Relaxed structures from a DFT study of Ru on Ta's site in Ta2O5 (C2/c)

They can include metastable forms and reference structures, such as a clean host or a free molecule. Learned potentials proposed many of the starting structures, and made any amorphous part.

A periodic cell (O120RuTa47, charge +1, atomic moments summing to 1.9 μB), relaxed in r2SCAN:
168
Lattice="-12.8228 0 -0.0563 -3.7247 7.3006 -10.7666 -3.7247 -7.3006 -10.7666" pbc="T T T"
O -17.861 -0.283 -20.84
O -7.702 0.532 -20.177
O -10.554 -0.349 -19.55
O -13.07 0.278 -19.017
O -15.981 -0.269 -18.735
O -18.487 0.366 -18.257
O -12.069 -2.083 -18.177
Ta -10.231 -1.201 -17.596
Ta -16.619 1.24 -17.625
O -8.455 -0.488 -17.514
Ta -13.072 1.245 -17.451
O -14.853 1.954 -17.546
Ta -6.686 -1.205 -17.418
O -17.66 -2.079 -16.898
O -11.249 0.349 -16.859
O -17.656 2.776 -16.901
O -7.349 -2.7 -16.302
O -13.764 -0.26 -16.345
O -7.34 2.151 -16.318
O -16.646 0.272 -16.064
O -10.232 -2.163 -16.025
O -10.228 2.706 -16.032
O -12.744 -2.77 -15.492
O -6.33 -0.34 -15.482
O -12.742 2.093 -15.497
Ta -10.904 -3.667 -14.913
O -15.536 -1.934 -14.852
Ta -17.317 -1.236 -14.945
Ta -10.9 1.21 -14.912
O -15.535 2.925 -14.854
Ta -17.309 3.631 -14.945
O -9.127 -4.369 -14.815
Ta -13.764 -1.217 -14.781
O -9.127 0.498 -14.822
Ta -13.759 3.633 -14.759
Ta -7.349 -3.669 -14.729
Ta -7.349 1.198 -14.731
O -11.918 -0.342 -14.173
O -5.509 2.09 -14.156
O -11.93 4.532 -14.169
O -5.501 -2.78 -14.149
O -14.437 -4.623 -13.594
O -8.011 -2.162 -13.616
O -14.424 0.274 -13.648
O -8.018 2.705 -13.623
O -14.448 5.143 -13.642
O -17.316 -5.139 -13.377
O -17.315 -0.266 -13.379
O -17.319 4.596 -13.38
O -10.913 -2.694 -13.343
O -10.913 2.178 -13.344
O -6.997 -4.518 -12.782
O -13.424 -2.079 -12.817
O -6.999 0.348 -12.793
O -13.42 2.79 -12.808
O -7.005 5.209 -12.789
Ta -11.568 -6.075 -12.23
Ta -5.155 -3.639 -12.201
Ta -11.547 -1.172 -12.241
Ta -5.161 1.24 -12.204
O -16.206 1.943 -12.168
Ta -11.583 3.682 -12.225
Ta -5.17 6.097 -12.204
O -9.797 -5.364 -12.123
Ta -14.38 -3.582 -12.075
O -16.188 -2.965 -12.131
O -9.783 -0.482 -12.132
Ta -14.431 1.239 -12.076
O -9.803 4.377 -12.135
Ta -14.456 6.103 -12.081
Ta -8.012 -6.061 -12.035
Ta -8.003 -1.2 -12.045
Ta -8.026 3.666 -12.048
O -12.618 -4.532 -11.481
O -6.17 -2.09 -11.464
O -12.585 0.352 -11.498
O -6.181 2.78 -11.466
O -12.61 5.233 -11.469
O -15.094 -0.275 -10.964
O -15.105 -5.19 -10.854
O -8.682 -2.702 -10.936
O -8.69 2.166 -10.93
O -15.104 4.621 -10.942
O -8.685 7.034 -10.928
O -11.589 -2.162 -10.675
O -11.583 2.711 -10.661
O -11.606 -7.028 -10.649
O -5.137 -4.61 -10.634
O -5.161 0.271 -10.636
O -5.166 5.137 -10.632
O -7.643 -5.211 -10.096
O -14.101 -2.804 -10.12
O -7.671 -0.344 -10.1
O -14.09 2.088 -10.13
O -7.674 4.521 -10.102
Ta -12.223 -3.655 -9.552
Ta -5.776 -6.117 -9.516
O -10.456 -4.373 -9.46
Ta -5.831 -1.227 -9.515
O -10.47 0.497 -9.456
Ta -12.245 1.201 -9.546
Ta -5.835 3.63 -9.516
Ta -12.228 6.056 -9.536
Ta -8.672 -3.672 -9.369
O -4.057 -1.942 -9.422
Ta -15.109 -1.228 -9.387
Ta -8.691 1.2 -9.36
O -4.058 2.925 -9.428
Ta -15.106 3.626 -9.386
O -10.461 5.369 -9.439
Ta -8.673 6.071 -9.359
Ru -15.033 -6.063 -9.316
O -13.255 -5.218 -8.823
O -6.844 -2.777 -8.781
O -13.262 -0.349 -8.812
O -6.853 2.089 -8.777
O -13.265 4.527 -8.809
O -2.938 -4.642 -8.235
O -9.352 -2.17 -8.247
O -2.951 0.268 -8.217
O -9.361 2.701 -8.239
O -2.953 5.134 -8.217
O -5.817 -5.133 -7.954
O -12.244 -2.704 -7.977
O -12.252 2.169 -7.978
O -5.835 -0.265 -7.945
O -5.839 4.595 -7.945
O -14.758 -2.102 -7.45
O -8.329 -4.517 -7.417
O -8.346 0.347 -7.413
O -14.761 2.782 -7.444
Ta -12.912 -1.193 -6.864
Ta -12.917 3.67 -6.859
Ta -6.499 -3.631 -6.837
O -4.715 -2.931 -6.755
O -11.137 -0.494 -6.771
Ta -6.508 1.238 -6.83
O -11.14 4.376 -6.768
Ta -9.359 -1.2 -6.682
O -4.73 1.943 -6.737
Ta -9.364 3.672 -6.675
Ta -2.946 -3.63 -6.631
Ta -2.955 1.239 -6.647
O -7.517 -2.086 -6.091
O -13.935 0.345 -6.128
O -7.527 2.782 -6.086
O -10.03 -2.699 -5.558
O -3.624 -0.266 -5.532
O -10.039 2.179 -5.541
O -12.925 -2.167 -5.299
O -6.513 0.274 -5.258
O -12.925 2.704 -5.292
O -2.616 -2.788 -4.728
O -9.022 -0.342 -4.724
O -2.609 2.088 -4.703
Ta -7.179 -1.233 -4.151
Ta -13.59 1.196 -4.179
O -5.404 -1.937 -4.056
O -11.813 0.492 -4.086
Ta -3.628 -1.228 -3.962
Ta -10.038 1.196 -3.986
O -1.786 -0.35 -3.388
O -8.199 2.09 -3.394
O -4.29 0.27 -2.84
O -7.188 -0.271 -2.57
O -9.703 0.347 -2.021
O -12.5 -0.483 -1.405
O -2.448 0.346 -0.692

A periodic cell (O120RuTa47, charge +3), relaxed in r2SCAN:
168
Lattice="-12.8228 0 -0.0563 -3.7247 7.3006 -10.7666 -3.7247 -7.3006 -10.7666" pbc="T T T"
O -17.935 -0.21 -20.75
O -7.658 0.556 -20.128
O -10.547 -0.343 -19.555
O -13.059 0.288 -19.038
O -16.013 -0.265 -18.751
O -18.505 0.393 -18.262
O -12.059 -2.072 -18.175
Ta -10.216 -1.211 -17.584
Ta -16.608 1.244 -17.622
O -14.846 1.953 -17.561
O -8.441 -0.483 -17.527
Ta -13.063 1.234 -17.466
Ta -6.69 -1.239 -17.382
O -17.659 -2.079 -16.891
O -11.24 0.352 -16.861
O -17.658 2.775 -16.913
O -13.767 -0.259 -16.372
O -7.363 -2.713 -16.298
O -7.339 2.143 -16.336
O -16.64 0.271 -16.07
O -10.212 -2.162 -16.011
O -10.22 2.713 -16.035
O -12.736 -2.756 -15.489
O -6.319 -0.341 -15.483
O -12.733 2.087 -15.509
Ta -10.912 -3.662 -14.904
Ta -17.306 -1.237 -14.939
Ta -10.879 1.208 -14.919
O -15.521 2.913 -14.862
Ta -17.277 3.624 -14.94
O -9.133 -4.371 -14.791
O -15.525 -1.931 -14.848
Ta -13.761 -1.198 -14.797
O -9.113 0.495 -14.82
Ta -13.733 3.612 -14.78
Ta -7.358 -3.682 -14.711
Ta -7.336 1.203 -14.732
O -11.905 -0.34 -14.167
O -5.502 2.096 -14.162
O -11.947 4.546 -14.168
O -5.493 -2.786 -14.135
O -14.41 0.292 -13.664
O -14.489 5.142 -13.68
O -14.455 -4.625 -13.573
O -8 -2.161 -13.613
O -8.014 2.709 -13.636
O -17.319 -5.143 -13.379
O -17.309 -0.261 -13.379
O -10.913 2.185 -13.351
O -17.308 4.606 -13.384
O -10.924 -2.691 -13.331
O -7.002 -4.526 -12.77
O -13.432 -2.06 -12.833
O -6.99 0.347 -12.796
O -13.424 2.806 -12.813
O -7.008 5.218 -12.796
Ta -11.585 -6.084 -12.232
Ta -5.137 -3.64 -12.215
Ta -11.523 -1.148 -12.245
Ta -5.151 1.246 -12.202
O -16.199 1.952 -12.169
Ta -11.58 3.677 -12.231
Ta -5.169 6.1 -12.203
Ta -8.03 -6.069 -12.051
O -9.819 -5.372 -12.09
Ta -14.362 -3.527 -12.096
O -16.188 -2.961 -12.129
O -9.768 -0.48 -12.115
Ta -14.426 1.241 -12.081
Ta -8.026 3.663 -12.055
O -9.803 4.382 -12.137
Ta -14.457 6.073 -12.134
Ta -7.979 -1.199 -12.041
O -12.671 -4.54 -11.466
O -6.171 -2.117 -11.453
O -12.578 0.359 -11.502
O -6.177 2.786 -11.47
O -12.623 5.255 -11.459
O -15.085 -0.28 -10.974
O -8.69 -2.706 -10.935
O -8.687 2.17 -10.934
O -15.089 4.674 -10.91
O -8.686 7.039 -10.924
O -15.11 -5.187 -10.778
O -11.621 -2.171 -10.681
O -11.588 2.724 -10.658
O -11.687 -7.022 -10.628
O -5.055 -4.667 -10.646
O -5.16 0.269 -10.636
O -5.165 5.147 -10.628
O -7.625 -5.199 -10.074
O -14.13 -2.829 -10.121
O -7.666 -0.345 -10.096
O -14.091 2.098 -10.136
O -7.668 4.525 -10.106
Ta -12.236 -3.645 -9.559
Ta -5.907 -6.05 -9.534
O -10.471 -4.37 -9.453
Ta -5.829 -1.214 -9.505
O -10.47 0.502 -9.456
Ta -12.244 1.204 -9.546
Ta -5.829 3.63 -9.518
Ta -12.188 6.017 -9.532
O -4.06 -1.945 -9.425
Ta -15.125 -1.209 -9.384
Ta -8.691 1.207 -9.362
O -4.048 2.935 -9.431
Ta -15.099 3.628 -9.374
O -10.445 5.357 -9.419
Ta -8.644 6.066 -9.358
Ru -15.1 -6.066 -9.279
Ta -8.708 -3.612 -9.34
O -13.312 -5.233 -8.824
O -6.848 -2.776 -8.774
O -13.266 -0.354 -8.815
O -6.849 2.091 -8.772
O -13.255 4.527 -8.805
O -2.93 -4.649 -8.237
O -9.367 -2.149 -8.237
O -2.959 0.276 -8.221
O -9.357 2.707 -8.236
O -2.936 5.151 -8.211
O -5.791 -5.132 -7.959
O -12.262 -2.711 -7.98
O -12.257 2.167 -7.974
O -5.833 -0.266 -7.928
O -5.834 4.6 -7.947
O -14.771 -2.106 -7.459
O -8.304 -4.515 -7.42
O -8.349 0.352 -7.405
O -14.766 2.792 -7.446
Ta -12.925 -1.19 -6.869
Ta -12.908 3.667 -6.853
Ta -6.521 -3.604 -6.825
O -4.707 -2.941 -6.778
O -11.151 -0.485 -6.768
Ta -6.51 1.245 -6.825
O -11.139 4.386 -6.768
Ta -9.378 -1.167 -6.656
O -4.734 1.951 -6.73
Ta -9.361 3.68 -6.674
Ta -2.946 -3.587 -6.557
Ta -2.962 1.247 -6.644
O -7.513 -2.077 -6.081
O -13.944 0.344 -6.131
O -7.529 2.789 -6.073
O -10.02 -2.699 -5.566
O -3.626 -0.269 -5.535
O -10.044 2.196 -5.529
O -12.943 -2.171 -5.305
O -12.923 2.7 -5.287
O -6.521 0.286 -5.242
O -2.629 -2.792 -4.738
O -9.03 -0.333 -4.721
O -2.615 2.088 -4.703
Ta -13.591 1.191 -4.185
O -5.409 -1.934 -4.057
Ta -7.177 -1.218 -4.144
O -11.819 0.482 -4.083
Ta -3.637 -1.208 -3.952
Ta -10.056 1.211 -3.979
O -1.801 -0.349 -3.389
O -8.21 2.094 -3.366
O -4.327 0.287 -2.861
O -7.195 -0.273 -2.545
O -9.72 0.341 -2.013
O -12.498 -0.468 -1.37
O -2.464 0.346 -0.703

A periodic cell (O120RuTa47, charge -2, atomic moments summing to 1 μB), relaxed in r2SCAN:
168
Lattice="-12.8228 0 -0.0563 -3.7247 7.3006 -10.7666 -3.7247 -7.3006 -10.7666" pbc="T T T"
O -17.768 -0.409 -20.928
O -7.78 0.505 -20.203
O -10.582 -0.367 -19.535
O -13.104 0.257 -18.988
O -15.989 -0.285 -18.736
O -12.085 -2.099 -18.176
O -18.492 0.319 -18.123
Ta -16.69 1.228 -17.655
Ta -10.256 -1.19 -17.611
O -8.478 -0.494 -17.505
O -14.89 1.915 -17.505
Ta -6.711 -1.209 -17.425
Ta -13.123 1.227 -17.412
O -17.674 -2.1 -16.889
O -17.666 2.78 -16.877
O -11.258 0.34 -16.85
O -7.357 -2.713 -16.296
O -13.754 -0.286 -16.289
O -7.357 2.164 -16.289
O -16.655 0.267 -16.057
O -10.25 -2.175 -16.042
O -10.243 2.692 -16.019
O -12.754 -2.802 -15.496
O -6.356 -0.358 -15.46
O -12.758 2.091 -15.48
Ta -17.323 -1.227 -14.957
Ta -10.903 -3.675 -14.919
O -15.558 -1.959 -14.852
Ta -10.924 1.197 -14.907
Ta -17.333 3.627 -14.945
O -9.127 -4.385 -14.828
O -9.141 0.49 -14.819
O -15.554 2.928 -14.832
Ta -7.352 -3.673 -14.722
Ta -13.777 -1.278 -14.716
Ta -7.365 1.19 -14.73
Ta -13.785 3.653 -14.726
O -5.521 -2.78 -14.154
O -11.935 -0.351 -14.178
O -11.916 4.505 -14.169
O -5.52 2.079 -14.145
O -14.426 -4.614 -13.647
O -8.033 -2.172 -13.611
O -14.452 0.254 -13.63
O -8.028 2.696 -13.604
O -14.412 5.131 -13.601
O -17.325 -5.133 -13.379
O -10.896 -2.716 -13.351
O -17.332 -0.275 -13.375
O -17.333 4.589 -13.368
O -10.914 2.153 -13.332
O -7.012 -4.524 -12.79
O -13.411 -2.104 -12.81
O -7.021 0.341 -12.777
O -13.422 2.765 -12.799
O -7.015 5.208 -12.776
Ta -11.575 -6.067 -12.226
O -9.796 -5.361 -12.15
Ta -5.166 -3.621 -12.198
O -16.227 -2.917 -12.156
Ta -11.629 -1.233 -12.236
O -9.828 -0.508 -12.155
Ta -5.179 1.223 -12.203
O -16.225 1.93 -12.161
Ta -11.584 3.665 -12.221
Ta -5.171 6.096 -12.199
Ta -14.445 1.225 -12.068
O -9.804 4.367 -12.132
Ta -8.022 -6.059 -12.026
Ta -14.496 -3.759 -11.981
Ta -8.062 -1.201 -12.042
Ta -8.029 3.665 -12.036
Ta -14.454 6.146 -12.019
O -12.55 -4.519 -11.485
O -6.193 -2.084 -11.462
O -12.608 0.342 -11.484
O -6.19 2.772 -11.461
O -12.59 5.193 -11.493
O -15.125 4.58 -10.965
O -15.083 -5.154 -10.943
O -8.701 -2.698 -10.921
O -15.113 -0.272 -10.945
O -8.701 2.156 -10.924
O -8.696 7.029 -10.927
O -11.55 -7.037 -10.663
O -11.581 2.694 -10.651
O -5.183 -4.59 -10.64
O -11.568 -2.151 -10.65
O -5.175 0.262 -10.631
O -5.172 5.126 -10.631
O -7.703 -5.206 -10.121
O -14.081 -2.777 -10.113
O -7.687 -0.351 -10.097
O -14.096 2.079 -10.121
O -7.684 4.515 -10.094
Ta -12.279 6.074 -9.553
Ta -5.736 -6.154 -9.531
Ta -12.232 -3.671 -9.537
Ta -5.843 -1.25 -9.522
Ta -12.254 1.19 -9.545
Ta -5.847 3.628 -9.511
O -10.474 5.363 -9.461
O -10.458 -4.379 -9.443
Ta -8.68 -3.697 -9.36
O -4.065 -1.947 -9.42
Ta -15.105 -1.252 -9.382
O -10.478 0.483 -9.447
Ta -8.702 1.188 -9.354
O -4.071 2.916 -9.424
Ta -15.115 3.627 -9.395
Ta -8.709 6.073 -9.351
Ru -14.993 -6.105 -9.247
O -13.176 -5.186 -8.794
O -6.857 -2.784 -8.779
O -13.271 -0.348 -8.802
O -6.861 2.079 -8.781
O -13.275 4.503 -8.804
O -2.938 -4.605 -8.202
O -9.363 -2.169 -8.236
O -2.957 0.262 -8.213
O -9.371 2.695 -8.245
O -2.968 5.123 -8.224
O -12.232 -2.687 -7.964
O -5.846 -0.273 -7.957
O -12.259 2.155 -7.974
O -5.843 -5.142 -7.944
O -5.842 4.582 -7.94
O -8.374 -4.535 -7.406
O -14.758 -2.082 -7.439
O -8.352 0.342 -7.413
O -14.77 2.772 -7.438
Ta -12.911 -1.208 -6.857
Ta -12.932 3.666 -6.864
Ta -6.497 -3.679 -6.849
O -11.14 -0.494 -6.753
Ta -6.512 1.225 -6.833
O -11.152 4.365 -6.768
Ta -2.963 -3.644 -6.67
O -4.747 -2.927 -6.743
Ta -9.358 -1.217 -6.668
O -4.735 1.931 -6.742
Ta -9.377 3.657 -6.67
Ta -2.956 1.225 -6.644
O -7.534 -2.103 -6.092
O -13.942 0.343 -6.118
O -7.529 2.769 -6.102
O -10.039 2.149 -5.569
O -10.053 -2.703 -5.543
O -3.631 -0.275 -5.529
O -12.926 -2.165 -5.281
O -6.507 0.258 -5.268
O -12.929 2.694 -5.295
O -2.615 -2.78 -4.688
O -9.018 -0.35 -4.719
O -2.615 2.08 -4.699
Ta -7.194 -1.247 -4.152
Ta -13.594 1.192 -4.174
O -5.409 -1.947 -4.053
O -11.82 0.485 -4.084
Ta -3.638 -1.24 -3.957
Ta -10.048 1.21 -3.975
O -1.788 -0.352 -3.377
O -8.19 2.079 -3.418
O -4.288 0.261 -2.834
O -7.182 -0.277 -2.586
O -9.688 0.347 -2.042
O -12.502 -0.488 -1.42
O -2.459 0.338 -0.695

A periodic cell (O120RuTa47, atomic moments summing to 2.8 μB), relaxed in r2SCAN:
168
Lattice="-12.8228 0 -0.0563 -3.7247 7.3006 -10.7666 -3.7247 -7.3006 -10.7666" pbc="T T T"
O -17.821 -0.325 -20.895
O -7.712 0.532 -20.19
O -10.563 -0.348 -19.549
O -13.084 0.273 -19.005
O -15.982 -0.264 -18.736
O -12.079 -2.085 -18.179
O -18.493 0.362 -18.218
Ta -10.24 -1.196 -17.602
Ta -16.643 1.233 -17.621
O -8.464 -0.488 -17.513
O -14.871 1.944 -17.537
Ta -6.689 -1.191 -17.425
Ta -13.092 1.239 -17.434
O -17.668 -2.078 -16.896
O -11.257 0.347 -16.854
O -17.662 2.779 -16.897
O -7.353 -2.694 -16.299
O -13.767 -0.269 -16.32
O -7.351 2.161 -16.306
O -16.653 0.271 -16.057
O -10.242 -2.162 -16.032
O -10.239 2.7 -16.028
O -12.752 -2.779 -15.494
O -6.34 -0.341 -15.476
O -12.753 2.092 -15.489
Ta -10.909 -3.667 -14.916
O -15.55 -1.942 -14.851
Ta -17.327 -1.238 -14.943
Ta -10.914 1.204 -14.907
Ta -17.323 3.63 -14.947
O -9.132 -4.372 -14.825
Ta -13.773 -1.239 -14.755
O -9.137 0.496 -14.819
O -15.546 2.928 -14.85
Ta -7.356 -3.667 -14.734
Ta -7.359 1.2 -14.733
Ta -13.773 3.644 -14.747
O -5.515 -2.779 -14.151
O -11.932 -0.348 -14.17
O -5.517 2.087 -14.152
O -11.927 4.525 -14.171
O -14.441 -4.62 -13.616
O -8.025 -2.165 -13.614
O -14.438 0.262 -13.637
O -8.027 2.702 -13.614
O -14.434 5.141 -13.625
O -17.321 -5.134 -13.38
O -17.326 -0.268 -13.377
O -17.325 4.595 -13.378
O -10.914 -2.701 -13.345
O -10.917 2.171 -13.34
O -7.005 -4.519 -12.786
O -13.431 -2.105 -12.801
O -7.012 0.344 -12.786
O -13.424 2.781 -12.805
O -7.01 5.21 -12.787
Ta -11.569 -6.07 -12.234
Ta -5.165 -3.633 -12.202
O -16.208 -2.942 -12.153
Ta -11.582 -1.198 -12.233
Ta -5.172 1.237 -12.204
O -16.216 1.939 -12.166
Ta -11.587 3.679 -12.223
Ta -5.171 6.098 -12.205
O -9.794 -5.36 -12.136
O -9.807 -0.497 -12.136
Ta -14.44 1.235 -12.072
O -9.807 4.376 -12.134
Ta -14.452 6.129 -12.058
Ta -8.016 -6.062 -12.037
Ta -14.431 -3.648 -12.047
Ta -8.026 -1.201 -12.044
Ta -8.03 3.67 -12.045
O -12.595 -4.527 -11.483
O -6.182 -2.088 -11.465
O -12.597 0.345 -11.492
O -6.188 2.781 -11.465
O -12.604 5.222 -11.481
O -15.104 -0.271 -10.956
O -15.111 4.611 -10.951
O -15.105 -5.166 -10.903
O -8.69 -2.706 -10.929
O -8.697 2.164 -10.929
O -8.689 7.034 -10.927
O -11.575 -7.025 -10.66
O -11.582 -2.166 -10.659
O -11.586 2.705 -10.659
O -5.158 -4.602 -10.637
O -5.173 0.271 -10.636
O -5.171 5.138 -10.632
O -7.659 -5.213 -10.099
O -14.09 -2.79 -10.118
O -7.681 -0.348 -10.099
O -14.094 2.087 -10.127
O -7.684 4.521 -10.099
Ta -12.235 -3.664 -9.552
Ta -5.772 -6.121 -9.518
O -10.466 -4.379 -9.453
Ta -5.839 -1.235 -9.518
O -10.476 0.493 -9.454
Ta -12.252 1.198 -9.545
Ta -5.842 3.632 -9.517
O -10.478 5.38 -9.451
Ta -12.264 6.078 -9.545
Ta -8.681 -3.682 -9.365
O -4.061 -1.94 -9.427
Ta -15.108 -1.237 -9.387
Ta -8.699 1.198 -9.36
O -4.065 2.927 -9.428
Ta -15.112 3.634 -9.391
Ta -8.697 6.07 -9.359
Ru -15.035 -6.069 -9.315
O -13.262 -5.223 -8.821
O -6.851 -2.782 -8.78
O -13.266 -0.347 -8.809
O -6.859 2.088 -8.78
O -13.272 4.525 -8.807
O -2.944 -4.597 -8.241
O -9.358 -2.175 -8.244
O -2.954 0.267 -8.218
O -9.369 2.701 -8.243
O -2.963 5.133 -8.215
O -5.828 -5.136 -7.953
O -12.251 -2.709 -7.976
O -12.255 2.168 -7.978
O -5.842 -0.267 -7.95
O -5.845 4.596 -7.946
O -8.346 -4.526 -7.412
O -14.76 -2.087 -7.444
O -8.352 0.345 -7.414
O -14.765 2.781 -7.444
Ta -12.921 -1.198 -6.862
Ta -12.925 3.673 -6.863
Ta -6.502 -3.642 -6.836
O -11.142 -0.499 -6.773
Ta -6.512 1.236 -6.833
O -11.147 4.376 -6.768
Ta -2.951 -3.64 -6.661
O -4.727 -2.932 -6.748
Ta -9.364 -1.205 -6.681
Ta -2.958 1.238 -6.65
O -4.735 1.942 -6.741
Ta -9.371 3.67 -6.675
O -7.523 -2.092 -6.096
O -13.939 0.346 -6.127
O -7.53 2.782 -6.094
O -10.038 -2.701 -5.555
O -10.039 2.171 -5.553
O -3.628 -0.267 -5.534
O -12.926 -2.166 -5.295
O -6.514 0.27 -5.265
O -12.929 2.705 -5.296
O -2.616 -2.784 -4.717
O -9.022 -0.347 -4.731
O -2.614 2.088 -4.705
Ta -7.182 -1.238 -4.153
Ta -13.594 1.197 -4.179
O -5.406 -1.941 -4.059
O -11.817 0.492 -4.09
Ta -3.63 -1.235 -3.967
Ta -10.041 1.196 -3.99
O -1.788 -0.349 -3.388
O -8.199 2.091 -3.409
O -4.289 0.265 -2.839
O -7.179 -0.269 -2.581
O -9.688 0.349 -2.045
O -12.502 -0.482 -1.414
O -2.448 0.347 -0.693

A periodic cell (O120RuTa47, charge +2, atomic moments summing to 0.9 μB), relaxed in r2SCAN:
168
Lattice="-12.8228 0 -0.0563 -3.7247 7.3006 -10.7666 -3.7247 -7.3006 -10.7666" pbc="T T T"
O -17.908 -0.191 -20.757
O -7.697 0.568 -20.159
O -10.552 -0.346 -19.549
O -13.07 0.275 -19.027
O -15.981 -0.269 -18.747
O -12.063 -2.082 -18.173
O -18.491 0.368 -18.225
Ta -10.225 -1.209 -17.583
Ta -16.628 1.227 -17.622
O -14.856 1.944 -17.557
O -8.454 -0.487 -17.507
Ta -13.079 1.235 -17.458
Ta -6.684 -1.202 -17.408
O -17.661 -2.082 -16.889
O -11.246 0.347 -16.86
O -17.656 2.775 -16.903
O -13.764 -0.263 -16.352
O -7.353 -2.702 -16.297
O -7.344 2.146 -16.318
O -16.642 0.268 -16.06
O -10.228 -2.164 -16.011
O -10.229 2.706 -16.034
O -12.745 -2.767 -15.486
O -6.328 -0.342 -15.471
O -12.739 2.084 -15.507
Ta -10.909 -3.667 -14.906
Ta -17.317 -1.239 -14.937
Ta -10.894 1.201 -14.914
O -15.528 2.913 -14.859
Ta -17.292 3.624 -14.938
O -9.134 -4.371 -14.803
O -15.536 -1.935 -14.847
Ta -13.767 -1.213 -14.782
O -9.124 0.493 -14.818
Ta -13.746 3.61 -14.78
Ta -7.356 -3.667 -14.727
Ta -7.347 1.194 -14.725
O -11.917 -0.341 -14.172
O -5.507 2.094 -14.156
O -11.944 4.539 -14.17
O -5.506 -2.78 -14.143
O -14.481 5.143 -13.687
O -14.447 -4.623 -13.585
O -8.014 -2.162 -13.611
O -14.422 0.28 -13.65
O -8.019 2.706 -13.624
O -17.321 -5.137 -13.371
O -17.316 -0.263 -13.375
O -10.919 2.182 -13.35
O -17.311 4.599 -13.379
O -10.92 -2.694 -13.335
O -7.005 -4.519 -12.773
O -13.428 -2.072 -12.818
O -7 0.351 -12.791
O -13.428 2.801 -12.813
O -7.004 5.213 -12.788
Ta -11.581 -6.071 -12.228
Ta -5.157 -3.63 -12.207
Ta -11.546 -1.164 -12.239
Ta -5.16 1.242 -12.198
O -16.207 1.951 -12.167
Ta -11.584 3.678 -12.231
Ta -5.167 6.099 -12.201
O -9.811 -5.37 -12.101
Ta -14.387 -3.561 -12.079
O -16.197 -2.951 -12.136
O -9.785 -0.48 -12.128
Ta -14.434 1.242 -12.077
O -9.806 4.377 -12.136
Ta -14.451 6.075 -12.14
Ta -8.02 -6.058 -12.037
Ta -8.003 -1.196 -12.042
Ta -8.027 3.664 -12.049
O -12.643 -4.535 -11.475
O -6.176 -2.089 -11.46
O -12.588 0.357 -11.497
O -6.181 2.784 -11.465
O -12.621 5.248 -11.463
O -15.098 -0.272 -10.963
O -8.689 -2.703 -10.933
O -8.691 2.171 -10.929
O -15.088 4.669 -10.915
O -8.685 7.033 -10.926
O -15.159 -5.178 -10.849
O -11.602 -2.161 -10.673
O -11.59 2.718 -10.662
O -11.665 -7.032 -10.636
O -5.132 -4.605 -10.634
O -5.162 0.273 -10.632
O -5.165 5.144 -10.627
O -7.645 -5.211 -10.086
O -14.117 -2.812 -10.119
O -7.675 -0.342 -10.097
O -14.093 2.1 -10.133
O -7.667 4.521 -10.103
Ta -12.231 -3.648 -9.554
Ta -5.827 -6.088 -9.529
O -10.466 -4.372 -9.455
Ta -5.833 -1.222 -9.511
O -10.474 0.504 -9.454
Ta -12.25 1.205 -9.543
Ta -5.832 3.628 -9.515
Ta -12.173 6.018 -9.527
Ta -8.687 -3.653 -9.359
O -4.061 -1.941 -9.419
Ta -15.116 -1.22 -9.387
Ta -8.694 1.204 -9.36
O -4.051 2.932 -9.431
Ta -15.104 3.635 -9.375
O -10.434 5.34 -9.425
Ta -8.642 6.071 -9.357
Ru -15.067 -6.054 -9.31
O -13.288 -5.223 -8.829
O -6.851 -2.778 -8.777
O -13.267 -0.348 -8.811
O -6.853 2.092 -8.773
O -13.259 4.532 -8.806
O -2.903 -4.665 -8.228
O -9.359 -2.166 -8.241
O -2.954 0.271 -8.214
O -9.361 2.702 -8.234
O -2.95 5.146 -8.213
O -5.795 -5.129 -7.959
O -12.256 -2.705 -7.977
O -12.257 2.172 -7.977
O -5.84 -0.264 -7.938
O -5.837 4.599 -7.946
O -8.317 -4.524 -7.418
O -14.767 -2.106 -7.449
O -8.35 0.349 -7.409
O -14.763 2.79 -7.444
Ta -12.917 -1.19 -6.863
Ta -6.511 -3.622 -6.83
O -4.71 -2.939 -6.765
O -11.143 -0.493 -6.766
Ta -6.51 1.241 -6.827
Ta -12.916 3.67 -6.848
O -11.14 4.381 -6.766
Ta -9.365 -1.188 -6.675
O -4.732 1.945 -6.732
Ta -9.362 3.676 -6.671
Ta -2.945 -3.602 -6.569
Ta -2.957 1.245 -6.644
O -7.517 -2.084 -6.086
O -13.939 0.345 -6.124
O -7.53 2.781 -6.077
O -10.025 -2.708 -5.569
O -3.626 -0.267 -5.528
O -10.045 2.184 -5.538
O -12.932 -2.17 -5.299
O -6.519 0.278 -5.251
O -12.922 2.704 -5.285
O -2.62 -2.788 -4.725
O -9.029 -0.34 -4.721
O -2.612 2.089 -4.699
Ta -13.595 1.199 -4.174
O -5.409 -1.934 -4.053
Ta -7.182 -1.223 -4.146
O -11.82 0.49 -4.081
Ta -10.049 1.205 -3.986
Ta -3.638 -1.212 -3.949
O -1.793 -0.348 -3.383
O -8.208 2.088 -3.376
O -4.307 0.28 -2.844
O -7.196 -0.272 -2.557
O -9.715 0.342 -2.014
O -12.494 -0.481 -1.387
O -2.454 0.35 -0.694
